Relaxed point defects in CdS2O6F2 (P-3)

Each is one defect in a periodic cell, named by the atoms that it adds and removes. Nearby atoms may have rearranged, and its site needn't be the most stable one. Unless it was free, the lattice is the bulk crystal's, which may come from another functional.

Ga in place of one Cd atom (Cd7F16GaO48S16, charge -1), relaxed in HSE06:
88
Lattice="-5.1292 -8.884 0 -10.2583 0 0 0 0 -13.7762" pbc="T T T"
Cd -5.138 -0.007 -13.773
O -3.795 -5.859 -12.487
O -5.869 -4.645 -12.463
O -3.325 -2.767 -12.453
O -8.316 -2.677 -12.498
O -3.309 -0.363 -12.473
O -10.85 -7.189 -12.356
O -8.883 -5.799 -12.356
O -6.224 -1.497 -12.45
O -11.071 -4.79 -12.349
O -5.878 -7.044 -12.194
O -1.24 -1.579 -12.21
O -8.294 -0.287 -12.162
S -5.164 -5.83 -12.051
S -10.267 -5.927 -12.026
S -2.646 -1.565 -12.048
S -7.602 -1.516 -12.04
F -10.265 -5.93 -10.474
F -5.031 -5.646 -10.508
F -7.511 -1.75 -10.501
F -2.852 -1.544 -10.502
F -12.844 -7.388 -10.115
F -7.698 -7.427 -10.118
F -10.247 -2.957 -10.116
F -5.128 -2.968 -10.063
S -12.834 -7.401 -8.582
S -7.698 -7.419 -8.584
S -10.253 -2.963 -8.582
S -5.128 -2.968 -8.53
O -12.07 -8.565 -8.249
O -6.937 -8.579 -8.233
O -14.219 -7.477 -8.228
O -9.086 -7.496 -8.24
O -12.205 -6.163 -8.232
O -7.075 -6.176 -8.244
O -9.492 -4.126 -8.239
O -4.384 -4.14 -8.182
O -11.641 -3.044 -8.24
O -6.514 -3.026 -8.181
O -9.628 -1.724 -8.23
O -4.486 -1.738 -8.182
Cd -7.697 -4.447 -6.892
Cd -2.568 -4.449 -6.887
Cd -5.133 -0.007 -6.896
Cd -0.004 -0.005 -6.891
O -10.902 -7.16 -5.603
O -5.769 -7.168 -5.553
O -8.873 -5.872 -5.602
O -11.004 -4.76 -5.598
O -8.455 -0.314 -5.551
O -3.755 -5.85 -5.531
O -5.903 -4.766 -5.543
O -8.321 -2.718 -5.538
O -3.189 -2.73 -5.545
O -6.308 -1.402 -5.547
O -1.176 -1.414 -5.549
O -3.326 -0.329 -5.54
S -10.259 -5.931 -5.253
S -5.144 -5.93 -5.197
S -7.695 -1.476 -5.2
S -2.562 -1.491 -5.2
F -10.258 -5.935 -3.72
F -5.158 -5.936 -3.663
F -7.691 -1.465 -3.666
F -2.556 -1.496 -3.666
F -12.524 -7.36 -3.273
F -7.886 -7.187 -3.275
F -10.385 -3.261 -3.287
F -5.132 -2.963 -3.307
S -5.135 -2.968 -1.754
S -7.802 -7.389 -1.731
S -12.752 -7.328 -1.731
S -10.244 -3.07 -1.746
O -7.111 -8.615 -1.58
O -14.161 -7.305 -1.589
O -9.527 -1.856 -1.615
O -4.331 -4.103 -1.429
O -6.52 -3.097 -1.429
O -4.556 -1.706 -1.421
O -12.104 -8.532 -1.288
O -9.183 -7.405 -1.328
O -7.093 -6.218 -1.294
O -12.07 -6.129 -1.324
O -9.539 -4.253 -1.331
O -11.611 -3.034 -1.304
Cd -7.705 -4.448 -0.007
Cd -2.57 -4.446 -0.002
Ga -10.253 -0.008 -0.005

Sc in place of one Cd atom (Cd7F16O48S16Sc, atomic moments summing to 0.8 μB), loosely relaxed in r2SCAN+rVV10:
88
Lattice="-5.1292 -8.884 0 -10.2583 0 0 0 0 -13.7762" pbc="T T T"
Cd -10.26 -8.88 -13.774
O -8.464 -0.322 -12.57
O -5.663 -7.215 -12.475
O -10.956 -7.115 -12.471
O -8.851 -5.903 -12.482
O -10.951 -4.685 -12.494
O -1.181 -1.314 -12.52
O -3.698 -5.809 -12.356
O -5.913 -4.806 -12.385
O -8.323 -2.741 -12.398
O -3.154 -2.719 -12.392
O -6.302 -1.387 -12.362
O -3.384 -0.299 -12.337
S -10.254 -5.9 -12.136
S -5.101 -5.949 -12.062
S -7.713 -1.469 -12.1
S -2.556 -1.449 -12.074
F -10.25 -5.882 -10.571
F -5.153 -6.022 -10.503
F -2.423 -1.468 -10.518
F -7.827 -1.359 -10.548
F -12.81 -7.393 -10.13
F -7.687 -7.397 -10.127
F -10.252 -2.966 -10.125
F -5.123 -2.961 -10.133
S -12.814 -7.403 -8.563
S -7.69 -7.398 -8.56
S -10.258 -2.964 -8.559
S -5.127 -2.961 -8.567
O -12.069 -8.594 -8.232
O -6.946 -8.587 -8.221
O -14.216 -7.459 -8.228
O -9.092 -7.449 -8.224
O -12.159 -6.166 -8.215
O -7.033 -6.159 -8.221
O -9.515 -4.152 -8.216
O -4.378 -4.147 -8.228
O -11.661 -3.014 -8.224
O -6.529 -3.016 -8.233
O -9.603 -1.724 -8.22
O -4.474 -1.72 -8.228
Cd -15.384 -8.881 -6.888
Cd -10.254 -8.881 -6.89
Cd -7.691 -4.442 -6.886
Cd -2.563 -4.441 -6.886
O -10.91 -7.162 -5.551
O -5.78 -7.159 -5.552
O -5.869 -4.731 -5.553
O -8.347 -2.722 -5.555
O -3.223 -2.713 -5.56
O -6.287 -1.433 -5.562
O -1.165 -1.422 -5.555
O -8.433 -0.295 -5.559
O -8.855 -5.866 -5.542
O -3.723 -5.868 -5.549
O -11.006 -4.735 -5.547
O -3.311 -0.285 -5.549
S -10.258 -5.922 -5.209
S -5.125 -5.919 -5.212
S -7.688 -1.483 -5.22
S -2.566 -1.475 -5.216
F -7.685 -1.482 -3.653
F -10.264 -5.924 -3.643
F -5.129 -5.918 -3.645
F -2.565 -1.482 -3.649
F -12.956 -7.432 -3.263
F -10.218 -2.853 -3.28
F -7.575 -7.519 -3.222
F -5.134 -2.978 -3.205
S -12.837 -7.444 -1.705
S -7.678 -7.409 -1.669
S -10.276 -2.938 -1.723
S -5.121 -2.967 -1.64
O -12.013 -8.594 -1.427
O -9.088 -7.477 -1.396
O -12.244 -6.172 -1.387
O -7.055 -6.142 -1.375
O -9.458 -4.077 -1.405
O -11.68 -3.09 -1.435
O -14.218 -7.578 -1.273
O -4.423 -4.184 -1.293
O -6.522 -2.965 -1.286
O -4.418 -1.753 -1.303
O -9.725 -1.671 -1.296
O -6.933 -8.561 -1.204
Cd -12.82 -4.443 -0.003
Cd -7.688 -4.438 -0.002
Sc -0.003 -0.001 -0.002

Sc in place of one Cd atom (Cd7F16O48S16Sc, charge +1), loosely relaxed in HSE06:
88
Lattice="-5.1292 -8.884 0 -10.2583 0 0 0 0 -13.7762" pbc="T T T"
O -5.607 -7.255 -12.576
O -1.17 -1.24 -12.582
O -8.604 -0.398 -12.576
O -10.917 -7.144 -12.511
O -8.868 -5.884 -12.509
O -10.985 -4.74 -12.51
O -3.701 -5.814 -12.368
O -5.926 -4.881 -12.394
O -8.308 -2.77 -12.366
O -3.071 -2.699 -12.4
O -6.39 -1.307 -12.392
O -3.369 -0.306 -12.368
S -10.256 -5.923 -12.156
S -5.088 -5.99 -12.092
S -7.768 -1.48 -12.09
S -2.525 -1.421 -12.096
F -5.164 -6.138 -10.578
F -10.259 -5.923 -10.624
F -2.358 -1.416 -10.581
F -7.86 -1.338 -10.575
F -12.807 -7.398 -10.12
F -7.699 -7.393 -10.122
F -10.258 -2.974 -10.121
F -5.128 -2.961 -10.146
S -12.815 -7.405 -8.57
S -7.693 -7.398 -8.572
S -10.261 -2.966 -8.571
S -5.128 -2.962 -8.595
O -4.36 -4.123 -8.263
O -6.517 -3.046 -8.263
O -4.506 -1.717 -8.262
O -12.056 -8.572 -8.24
O -6.928 -8.563 -8.248
O -14.206 -7.486 -8.246
O -9.081 -7.476 -8.235
O -12.189 -6.166 -8.229
O -7.062 -6.158 -8.238
O -9.5 -4.128 -8.232
O -11.651 -3.041 -8.24
O -9.636 -1.721 -8.244
Cd -7.692 -4.443 -6.888
Cd -2.564 -4.441 -6.888
Cd -10.257 0 -6.888
Cd -5.128 0.001 -6.889
O -10.88 -7.167 -5.517
O -5.749 -7.163 -5.532
O -8.868 -5.839 -5.514
O -3.734 -5.844 -5.538
O -11.025 -4.76 -5.515
O -5.886 -4.756 -5.541
O -8.321 -2.727 -5.542
O -3.196 -2.718 -5.546
O -6.304 -1.408 -5.545
O -1.179 -1.398 -5.531
O -8.456 -0.322 -5.531
O -3.329 -0.312 -5.538
S -10.258 -5.922 -5.183
S -5.124 -5.919 -5.205
S -7.691 -1.487 -5.207
S -2.57 -1.479 -5.206
F -5.124 -5.912 -3.654
F -7.684 -1.492 -3.657
F -2.578 -1.484 -3.656
F -10.259 -5.923 -3.632
F -13.025 -7.479 -3.205
F -7.536 -7.542 -3.203
F -5.127 -2.959 -3.152
F -10.211 -2.751 -3.206
S -12.86 -7.473 -1.69
S -7.621 -7.403 -1.688
S -10.291 -2.899 -1.692
S -5.126 -2.961 -1.62
O -12.015 -8.587 -1.412
O -8.998 -7.574 -1.38
O -12.316 -6.194 -1.385
O -7.08 -6.113 -1.412
O -9.452 -4.006 -1.385
O -11.678 -3.075 -1.416
O -4.399 -4.145 -1.268
O -6.514 -2.999 -1.264
O -4.463 -1.741 -1.265
O -6.783 -8.485 -1.207
O -14.215 -7.653 -1.206
O -9.774 -1.633 -1.207
Cd -12.818 -4.445 -0.006
Cd -7.691 -4.442 0.001
Cd -5.129 -0.001 -0.001
Sc -0.001 -0.001 -0.004

Sc in place of one Cd atom (Cd7F16O48S16Sc, atomic moments summing to 0.8 μB), loosely relaxed in HSE06:
88
Lattice="-5.1292 -8.884 0 -10.2583 0 0 0 0 -13.7762" pbc="T T T"
Cd -10.258 -8.881 -13.774
Cd -7.69 -4.44 -13.774
O -10.92 -7.138 -12.457
O -8.865 -5.881 -12.465
O -10.978 -4.729 -12.475
O -1.21 -1.342 -12.479
O -8.461 -0.333 -12.547
O -5.638 -7.226 -12.411
O -3.711 -5.787 -12.361
O -5.92 -4.828 -12.398
O -8.304 -2.735 -12.408
O -3.172 -2.734 -12.411
O -6.307 -1.392 -12.395
O -3.403 -0.337 -12.353
S -10.256 -5.915 -12.126
S -5.099 -5.946 -12.055
S -7.706 -1.47 -12.11
S -2.579 -1.475 -12.077
F -10.258 -5.903 -10.583
F -7.77 -1.391 -10.572
F -5.131 -5.959 -10.515
F -2.509 -1.5 -10.536
F -12.817 -7.393 -10.114
F -7.686 -7.398 -10.114
F -10.254 -2.961 -10.113
F -5.129 -2.962 -10.119
S -12.816 -7.402 -8.573
S -7.689 -7.4 -8.573
S -10.257 -2.961 -8.572
S -5.13 -2.96 -8.578
O -12.054 -8.565 -8.237
O -6.925 -8.562 -8.232
O -14.204 -7.484 -8.232
O -9.077 -7.48 -8.233
O -12.194 -6.161 -8.226
O -7.063 -6.16 -8.228
O -9.493 -4.122 -8.23
O -4.363 -4.119 -8.234
O -11.644 -3.04 -8.231
O -6.518 -3.044 -8.238
O -9.633 -1.719 -8.23
O -4.508 -1.717 -8.237
Cd -15.384 -8.881 -6.889
Cd -10.255 -8.883 -6.89
Cd -7.692 -4.441 -6.888
Cd -2.563 -4.44 -6.888
O -10.875 -7.166 -5.542
O -5.75 -7.163 -5.543
O -8.866 -5.838 -5.536
O -3.74 -5.839 -5.542
O -11.021 -4.763 -5.54
O -5.892 -4.759 -5.541
O -8.318 -2.722 -5.547
O -3.187 -2.719 -5.547
O -6.304 -1.402 -5.548
O -1.176 -1.397 -5.546
O -8.455 -0.319 -5.546
O -3.326 -0.315 -5.541
S -10.255 -5.923 -5.198
S -5.127 -5.92 -5.201
S -7.692 -1.481 -5.206
S -2.563 -1.478 -5.204
F -10.256 -5.923 -3.657
F -5.129 -5.922 -3.66
F -7.691 -1.481 -3.664
F -2.562 -1.482 -3.662
F -10.244 -2.921 -3.267
F -7.627 -7.485 -3.201
F -12.868 -7.392 -3.244
F -5.13 -2.964 -3.192
S -12.809 -7.414 -1.703
S -7.683 -7.405 -1.662
S -10.28 -2.939 -1.727
S -5.125 -2.961 -1.649
O -11.985 -8.55 -1.419
O -9.08 -7.477 -1.371
O -12.217 -6.154 -1.369
O -7.076 -6.144 -1.367
O -9.451 -4.054 -1.387
O -11.668 -3.108 -1.426
O -9.75 -1.657 -1.365
O -14.18 -7.546 -1.31
O -4.4 -4.147 -1.31
O -6.514 -2.995 -1.304
O -4.458 -1.739 -1.316
O -6.933 -8.547 -1.23
Sc -5.13 -8.883 -0.002
Cd -12.821 -4.442 -0.002

Ru in place of one Cd atom (Cd7F16O48RuS16), loosely relaxed in r2SCAN+rVV10:
88
Lattice="-5.1292 -8.884 0 -10.2583 0 0 0 0 -13.7762" pbc="T T T"
O -5.753 -7.259 -12.566
O -1.095 -1.361 -12.57
O -8.531 -0.268 -12.57
O -10.913 -7.161 -12.452
O -8.857 -5.871 -12.45
O -3.719 -5.903 -12.465
O -11.002 -4.734 -12.451
O -8.377 -2.707 -12.469
O -3.283 -0.27 -12.464
O -5.906 -4.843 -12.427
O -3.109 -2.696 -12.43
O -6.365 -1.342 -12.417
S -5.121 -6.022 -12.155
S -7.78 -1.434 -12.154
S -2.481 -1.427 -12.157
S -10.258 -5.922 -12.112
F -5.142 -6.117 -10.593
F -10.258 -5.922 -10.55
F -7.862 -1.368 -10.593
F -2.384 -1.401 -10.595
F -12.811 -7.391 -10.121
F -7.704 -7.401 -10.121
F -10.25 -2.976 -10.12
F -5.127 -2.962 -10.14
S -12.816 -7.406 -8.557
S -7.693 -7.4 -8.557
S -10.26 -2.967 -8.557
S -5.127 -2.963 -8.576
O -12.069 -8.596 -8.228
O -6.944 -8.586 -8.222
O -14.217 -7.461 -8.223
O -9.093 -7.452 -8.214
O -12.162 -6.168 -8.21
O -7.037 -6.159 -8.225
O -9.515 -4.154 -8.212
O -4.373 -4.147 -8.241
O -11.664 -3.019 -8.228
O -6.529 -3.024 -8.241
O -9.608 -1.725 -8.22
O -4.48 -1.718 -8.239
Cd -7.692 -4.443 -6.889
Cd -2.564 -4.442 -6.889
Cd -10.257 -0.001 -6.889
Cd -5.128 0 -6.889
O -5.777 -7.161 -5.558
O -3.722 -5.867 -5.551
O -5.871 -4.733 -5.563
O -8.347 -2.726 -5.553
O -3.223 -2.717 -5.567
O -6.292 -1.434 -5.564
O -1.168 -1.424 -5.555
O -8.44 -0.299 -5.555
O -3.316 -0.289 -5.55
O -10.905 -7.167 -5.539
O -8.856 -5.861 -5.536
O -11.012 -4.738 -5.536
S -10.258 -5.922 -5.202
S -5.125 -5.919 -5.22
S -7.692 -1.485 -5.221
S -2.569 -1.479 -5.22
F -5.134 -5.913 -3.657
F -7.679 -1.485 -3.657
F -2.573 -1.493 -3.657
F -10.259 -5.923 -3.638
F -12.995 -7.488 -3.185
F -7.534 -7.514 -3.187
F -5.129 -2.96 -3.226
F -10.239 -2.771 -3.189
S -5.126 -2.963 -1.664
S -12.901 -7.461 -1.624
S -7.604 -7.45 -1.625
S -10.263 -2.864 -1.627
O -9.018 -7.541 -1.353
O -12.271 -6.192 -1.352
O -9.477 -4.042 -1.353
O -12.098 -8.617 -1.314
O -7.007 -6.177 -1.313
O -4.382 -4.152 -1.328
O -11.665 -2.983 -1.318
O -6.527 -3.013 -1.323
O -4.47 -1.725 -1.323
O -6.851 -8.618 -1.217
O -14.287 -7.526 -1.213
O -9.63 -1.628 -1.218
Cd -12.82 -4.443 -0.004
Cd -7.692 -4.444 -0.001
Ru -10.257 -0.001 -0.004
Cd -5.127 -0.002 0.001

Ru in place of one Cd atom (Cd7F16O48RuS16, charge +2, atomic moments summing to 1.9 μB), loosely relaxed in r2SCAN+rVV10:
88
Lattice="-5.1292 -8.884 0 -10.2583 0 0 0 0 -13.7762" pbc="T T T"
O -5.737 -7.382 -12.599
O -1.007 -1.314 -12.635
O -8.674 -0.233 -12.599
O -10.928 -7.152 -12.538
O -3.717 -6 -12.504
O -8.859 -5.887 -12.538
O -10.991 -4.727 -12.533
O -8.465 -2.66 -12.504
O -3.204 -0.228 -12.509
O -5.931 -4.975 -12.403
O -2.99 -2.656 -12.399
O -6.48 -1.245 -12.388
S -10.259 -5.922 -12.178
S -5.097 -6.105 -12.145
S -7.875 -1.411 -12.135
S -2.42 -1.369 -12.148
F -5.118 -6.294 -10.623
F -10.256 -5.926 -10.635
F -8.034 -1.304 -10.614
F -2.234 -1.289 -10.627
F -5.136 -2.967 -10.176
F -12.798 -7.392 -10.129
F -7.72 -7.392 -10.129
F -10.261 -2.997 -10.128
S -12.808 -7.412 -8.551
S -7.694 -7.391 -8.553
S -10.27 -2.973 -8.55
S -5.128 -2.963 -8.598
O -4.368 -4.145 -8.273
O -6.532 -3.029 -8.269
O -4.485 -1.712 -8.279
O -12.066 -8.608 -8.236
O -6.944 -8.582 -8.236
O -14.214 -7.466 -8.234
O -9.092 -7.438 -8.205
O -12.152 -6.176 -8.206
O -7.028 -6.152 -8.238
O -9.528 -4.16 -8.204
O -11.676 -3.016 -8.232
O -9.615 -1.727 -8.237
Cd -12.82 -4.444 -6.888
Cd -7.689 -4.444 -6.89
Cd -10.255 -0.002 -6.889
Cd -5.126 -0.002 -6.89
O -5.851 -4.728 -5.576
O -3.23 -2.712 -5.571
O -6.288 -1.45 -5.575
O -10.894 -7.175 -5.502
O -5.766 -7.16 -5.54
O -8.846 -5.859 -5.512
O -3.704 -5.874 -5.545
O -11.01 -4.742 -5.508
O -8.351 -2.737 -5.542
O -1.167 -1.422 -5.544
O -8.436 -0.307 -5.543
O -3.314 -0.279 -5.544
S -10.25 -5.924 -5.183
S -5.111 -5.914 -5.228
S -7.686 -1.497 -5.227
S -2.574 -1.475 -5.228
F -5.12 -5.89 -3.651
F -7.659 -1.498 -3.651
F -2.583 -1.493 -3.65
F -10.242 -5.92 -3.605
F -13.155 -7.606 -3.151
F -7.364 -7.576 -3.163
F -10.265 -2.589 -3.157
F -5.13 -2.958 -3.141
S -12.972 -7.518 -1.631
S -7.518 -7.47 -1.641
S -5.126 -2.959 -1.599
S -10.289 -2.777 -1.635
O -8.912 -7.633 -1.384
O -12.4 -6.231 -1.385
O -9.452 -3.905 -1.376
O -12.189 -8.659 -1.263
O -6.925 -6.221 -1.274
O -11.67 -2.888 -1.279
O -6.718 -8.648 -1.179
O -4.395 -4.155 -1.244
O -6.526 -2.995 -1.237
O -4.457 -1.729 -1.24
O -9.651 -1.5 -1.182
O -14.384 -7.571 -1.142
Cd -12.821 -4.444 -0.003
Cd -7.693 -4.441 0
Cd -5.13 -0.001 0
Ru -0.003 -0.002 -0.002

Ru in place of one Cd atom (Cd7F16O48RuS16, charge +1, atomic moments summing to 1 μB), loosely relaxed in r2SCAN+rVV10:
88
Lattice="-5.1292 -8.884 0 -10.2583 0 0 0 0 -13.7762" pbc="T T T"
Cd -10.254 -8.882 -13.771
O -5.75 -7.336 -12.583
O -1.028 -1.324 -12.597
O -8.596 -0.229 -12.593
O -10.924 -7.151 -12.5
O -3.726 -5.95 -12.484
O -8.858 -5.879 -12.5
O -10.994 -4.724 -12.502
O -8.426 -2.67 -12.502
O -3.224 -0.243 -12.493
O -5.933 -4.928 -12.418
O -3.032 -2.669 -12.41
O -6.425 -1.286 -12.401
S -5.116 -6.077 -12.151
S -10.259 -5.917 -12.152
S -7.832 -1.411 -12.152
S -2.433 -1.391 -12.154
F -5.139 -6.214 -10.611
F -10.259 -5.917 -10.602
F -7.962 -1.329 -10.614
F -2.291 -1.329 -10.615
F -5.125 -2.962 -10.155
F -12.802 -7.384 -10.125
F -7.707 -7.392 -10.125
F -10.25 -2.987 -10.123
S -12.81 -7.407 -8.553
S -7.692 -7.393 -8.553
S -10.264 -2.97 -8.551
S -5.126 -2.963 -8.582
O -4.367 -4.145 -8.253
O -6.53 -3.028 -8.256
O -4.483 -1.715 -8.253
O -12.066 -8.601 -8.235
O -6.942 -8.582 -8.228
O -14.215 -7.463 -8.23
O -9.091 -7.443 -8.212
O -12.155 -6.172 -8.203
O -7.031 -6.153 -8.228
O -9.522 -4.157 -8.204
O -11.669 -3.016 -8.232
O -9.61 -1.727 -8.226
Cd -10.256 -8.882 -6.89
Cd -12.821 -4.441 -6.886
Cd -7.691 -4.443 -6.887
Cd -10.256 0 -6.887
O -5.862 -4.729 -5.567
O -3.229 -2.71 -5.572
O -6.29 -1.441 -5.572
O -10.9 -7.17 -5.524
O -5.772 -7.159 -5.548
O -8.854 -5.856 -5.522
O -3.714 -5.868 -5.543
O -11.017 -4.74 -5.519
O -8.351 -2.73 -5.548
O -1.169 -1.42 -5.547
O -8.438 -0.301 -5.549
O -3.317 -0.28 -5.545
S -10.257 -5.922 -5.194
S -5.119 -5.915 -5.222
S -7.689 -1.49 -5.226
S -2.574 -1.474 -5.224
F -7.669 -1.491 -3.654
F -2.583 -1.493 -3.652
F -10.257 -5.926 -3.62
F -5.13 -5.9 -3.65
F -13.088 -7.564 -3.159
F -7.426 -7.552 -3.161
F -5.131 -2.945 -3.179
F -10.261 -2.653 -3.167
S -12.948 -7.49 -1.62
S -7.55 -7.47 -1.622
S -5.125 -2.956 -1.628
S -10.272 -2.804 -1.628
O -8.956 -7.594 -1.368
O -12.35 -6.21 -1.373
O -9.461 -3.959 -1.375
O -12.154 -8.634 -1.274
O -6.954 -6.211 -1.276
O -4.385 -4.149 -1.291
O -6.524 -2.999 -1.274
O -11.661 -2.917 -1.286
O -4.46 -1.724 -1.274
O -6.785 -8.653 -1.185
O -14.352 -7.557 -1.176
O -9.631 -1.55 -1.19
Cd -7.698 -4.44 -0.008
Cd -2.564 -4.44 -0.004
Ru -10.256 0.001 -0.004

Ru in place of one Cd atom (Cd7F16O48RuS16, charge +2, atomic moments summing to 1.9 μB), loosely relaxed in HSE06:
88
Lattice="-5.1292 -8.884 0 -10.2583 0 0 0 0 -13.7762" pbc="T T T"
O -1.015 -1.285 -12.651
O -5.701 -7.405 -12.597
O -8.712 -0.263 -12.602
O -10.899 -7.153 -12.546
O -3.731 -5.99 -12.496
O -8.871 -5.864 -12.549
O -11.003 -4.751 -12.541
O -8.445 -2.66 -12.495
O -3.206 -0.246 -12.509
O -5.951 -5.029 -12.392
O -2.953 -2.651 -12.383
O -6.515 -1.202 -12.375
S -10.257 -5.923 -12.181
S -5.094 -6.126 -12.132
S -7.891 -1.41 -12.123
S -2.41 -1.363 -12.145
F -10.254 -5.926 -10.657
F -5.118 -6.322 -10.633
F -8.058 -1.29 -10.626
F -2.21 -1.276 -10.647
F -5.132 -2.965 -10.182
F -12.792 -7.39 -10.126
F -7.721 -7.39 -10.126
F -10.261 -2.999 -10.124
S -12.803 -7.41 -8.567
S -7.695 -7.389 -8.568
S -10.27 -2.975 -8.566
S -5.127 -2.962 -8.621
O -12.048 -8.583 -8.252
O -6.928 -8.555 -8.251
O -14.197 -7.49 -8.251
O -7.057 -6.148 -8.253
O -4.349 -4.119 -8.295
O -6.516 -3.054 -8.291
O -9.643 -1.727 -8.253
O -4.513 -1.71 -8.299
O -9.079 -7.459 -8.219
O -12.175 -6.174 -8.221
O -9.514 -4.137 -8.219
O -11.663 -3.042 -8.248
Cd -12.82 -4.444 -6.888
Cd -7.689 -4.444 -6.89
Cd -10.256 -0.002 -6.889
Cd -5.126 -0.001 -6.89
O -5.865 -4.75 -5.562
O -3.207 -2.714 -5.556
O -6.302 -1.428 -5.562
O -10.867 -7.177 -5.48
O -5.738 -7.16 -5.524
O -8.863 -5.834 -5.489
O -3.718 -5.848 -5.529
O -11.029 -4.768 -5.485
O -8.323 -2.74 -5.528
O -1.185 -1.398 -5.528
O -8.453 -0.333 -5.528
O -3.334 -0.305 -5.528
S -10.252 -5.925 -5.159
S -5.111 -5.913 -5.212
S -7.686 -1.499 -5.213
S -2.578 -1.477 -5.212
F -5.121 -5.888 -3.654
F -7.659 -1.499 -3.655
F -2.59 -1.496 -3.653
F -10.247 -5.921 -3.598
F -7.336 -7.591 -3.151
F -13.18 -7.617 -3.131
F -5.133 -2.958 -3.121
F -10.265 -2.562 -3.147
S -7.5 -7.471 -1.654
S -12.98 -7.523 -1.633
S -5.128 -2.959 -1.597
S -10.292 -2.756 -1.647
O -8.875 -7.677 -1.398
O -12.437 -6.236 -1.399
O -9.433 -3.851 -1.386
O -12.186 -8.64 -1.263
O -6.943 -6.221 -1.284
O -11.656 -2.898 -1.286
O -6.679 -8.619 -1.176
O -4.383 -4.131 -1.237
O -6.513 -3.018 -1.228
O -4.486 -1.728 -1.234
O -9.685 -1.477 -1.183
O -14.375 -7.601 -1.126
Cd -12.821 -4.443 -0.002
Cd -7.693 -4.441 0
Cd -5.129 -0.001 0
Ru -0.004 -0.004 0

Ru in place of one Cd atom (Cd7F16O48RuS16, charge +1, atomic moments summing to 1 μB), relaxed in HSE06:
88
Lattice="-5.1292 -8.884 0 -10.2583 0 0 0 0 -13.7762" pbc="T T T"
Cd -10.255 -8.882 -13.772
O -5.712 -7.338 -12.59
O -1.043 -1.287 -12.6
O -8.621 -0.259 -12.596
O -10.896 -7.153 -12.502
O -8.872 -5.855 -12.503
O -3.736 -5.937 -12.488
O -11.008 -4.75 -12.504
O -8.404 -2.67 -12.499
O -3.237 -0.263 -12.49
O -5.94 -4.957 -12.411
O -2.996 -2.664 -12.402
O -6.449 -1.258 -12.395
S -5.111 -6.083 -12.148
S -10.259 -5.919 -12.149
S -7.842 -1.411 -12.147
S -2.428 -1.384 -12.148
F -5.134 -6.226 -10.628
F -10.259 -5.918 -10.617
F -7.973 -1.325 -10.629
F -2.284 -1.324 -10.629
F -5.126 -2.962 -10.164
F -12.799 -7.383 -10.12
F -7.71 -7.391 -10.12
F -10.252 -2.988 -10.118
S -12.808 -7.406 -8.57
S -7.694 -7.392 -8.569
S -10.265 -2.972 -8.568
S -5.126 -2.962 -8.611
O -12.049 -8.576 -8.251
O -4.353 -4.12 -8.279
O -6.516 -3.053 -8.281
O -4.511 -1.713 -8.279
O -6.93 -8.557 -8.244
O -14.199 -7.487 -8.245
O -9.08 -7.465 -8.224
O -12.18 -6.17 -8.217
O -7.061 -6.151 -8.244
O -9.509 -4.135 -8.218
O -11.657 -3.042 -8.247
O -9.639 -1.727 -8.242
Cd -10.256 -8.883 -6.89
Cd -12.821 -4.441 -6.887
Cd -7.691 -4.442 -6.887
Cd -10.256 0.001 -6.888
O -5.875 -4.75 -5.553
O -3.204 -2.711 -5.559
O -6.303 -1.419 -5.559
O -10.872 -7.171 -5.499
O -5.743 -7.158 -5.532
O -8.868 -5.831 -5.496
O -3.726 -5.84 -5.528
O -11.031 -4.764 -5.494
O -8.322 -2.732 -5.532
O -1.185 -1.396 -5.533
O -8.453 -0.326 -5.533
O -3.334 -0.305 -5.53
S -10.257 -5.922 -5.164
S -5.118 -5.913 -5.205
S -7.688 -1.492 -5.209
S -2.576 -1.475 -5.208
F -5.129 -5.897 -3.655
F -7.667 -1.492 -3.659
F -2.586 -1.495 -3.658
F -10.257 -5.925 -3.612
F -5.131 -2.949 -3.162
F -10.261 -2.641 -3.15
F -13.095 -7.568 -3.145
F -7.416 -7.558 -3.146
S -12.953 -7.497 -1.627
S -7.54 -7.471 -1.627
S -5.126 -2.957 -1.631
S -10.275 -2.794 -1.632
O -8.933 -7.623 -1.374
O -12.387 -6.215 -1.38
O -9.448 -3.925 -1.379
O -12.143 -8.615 -1.278
O -6.977 -6.211 -1.279
O -4.372 -4.127 -1.286
O -6.511 -3.025 -1.273
O -11.648 -2.935 -1.285
O -4.489 -1.725 -1.272
O -6.761 -8.623 -1.181
O -14.338 -7.593 -1.174
O -9.668 -1.543 -1.184
Ru -15.384 -8.881 -0.001
Cd -7.696 -4.44 -0.005
Cd -2.565 -4.44 -0.003
